Relaxed structures: GaN/Al0.375Ga0.625N on AlN(0001)

Each layer is strained to the substrate's lattice, and an alloy is one quasirandom cell.

A superlattice of the two layers (Al8Ga40N48), relaxed in r2SCAN:
96
Lattice="6.204 0 0 -3.102 5.3728 0 0 0 31.1848" pbc="T T T"
N 1.545 4.475 0.6
N -0.001 1.794 0.665
N 3.101 1.79 0.67
N -1.549 4.476 0.66
Ga 1.549 0.894 1.338
Ga 4.653 0.885 1.325
Ga 0.006 3.586 1.332
Ga 3.093 3.588 1.322
N 1.55 0.895 3.277
N 4.653 0.892 3.269
N 0.002 3.583 3.274
N 3.098 3.584 3.267
Ga -0.002 1.791 3.949
Ga 3.103 1.792 3.946
Ga -1.553 4.476 3.949
Ga 1.551 4.477 3.955
N -0.001 1.791 5.892
N 3.102 1.791 5.89
N -1.552 4.476 5.892
N 1.551 4.477 5.896
Ga 1.551 0.895 6.567
Ga 4.652 0.896 6.571
Ga -0.001 3.581 6.57
Ga 3.102 3.581 6.571
N 1.551 0.895 8.511
N 4.652 0.896 8.513
N -0.001 3.581 8.513
N 3.102 3.581 8.513
Ga 0 1.79 9.19
Ga 3.101 1.79 9.193
Ga -1.551 4.478 9.19
Ga 1.551 4.477 9.19
N 0 1.79 11.132
N 3.101 1.79 11.137
N -1.551 4.478 11.132
N 1.551 4.477 11.132
Ga 1.549 0.894 11.813
Ga 4.655 0.894 11.811
Ga 0 3.581 11.807
Ga 3.102 3.583 11.81
N 0 3.581 13.745
N 1.548 0.893 13.758
N 4.656 0.893 13.754
N 3.103 3.584 13.754
Ga -0.001 1.794 14.436
Ga 3.104 1.791 14.422
Ga -1.548 4.473 14.435
Ga 1.548 4.475 14.43
N -0.002 1.831 16.385
N 3.105 1.792 16.358
N -1.516 4.453 16.384
N 1.517 4.456 16.375
Ga 1.552 0.894 17.024
Ga 4.653 0.891 17.035
Al 0.003 3.583 17.031
Ga 3.099 3.583 17.037
N 0.036 3.602 18.926
N 1.556 0.897 18.955
N 4.651 0.857 18.978
N 3.069 3.598 18.982
Ga 0 1.796 19.615
Ga 3.104 1.79 19.642
Ga -1.544 4.475 19.619
Al 1.547 4.476 19.612
N 1.582 4.498 21.503
N 0.002 1.754 21.554
N 3.102 1.789 21.594
N -1.58 4.498 21.562
Al 1.548 0.897 22.182
Al 4.658 0.89 22.168
Ga 0.007 3.583 22.18
Al 3.097 3.587 22.159
N 3.1 3.589 24.035
N 1.514 0.915 24.066
N 4.691 0.912 24.055
N 0.002 3.545 24.112
Al -0.002 1.787 24.731
Ga 3.105 1.793 24.716
Ga -1.555 4.479 24.741
Ga 1.555 4.482 24.743
N -0.004 1.83 26.624
N 3.105 1.794 26.653
N -1.52 4.457 26.685
N 1.52 4.461 26.679
Ga 1.543 0.901 27.311
Ga 4.66 0.898 27.325
Al 0.002 3.576 27.309
Ga 3.1 3.584 27.336
N 1.549 0.898 29.244
N 0.036 3.599 29.203
N 4.655 0.859 29.269
N 3.069 3.601 29.276
Ga 0 1.801 29.911
Ga 3.103 1.791 29.919
Ga -1.541 4.473 29.904
Al 1.543 4.474 29.895
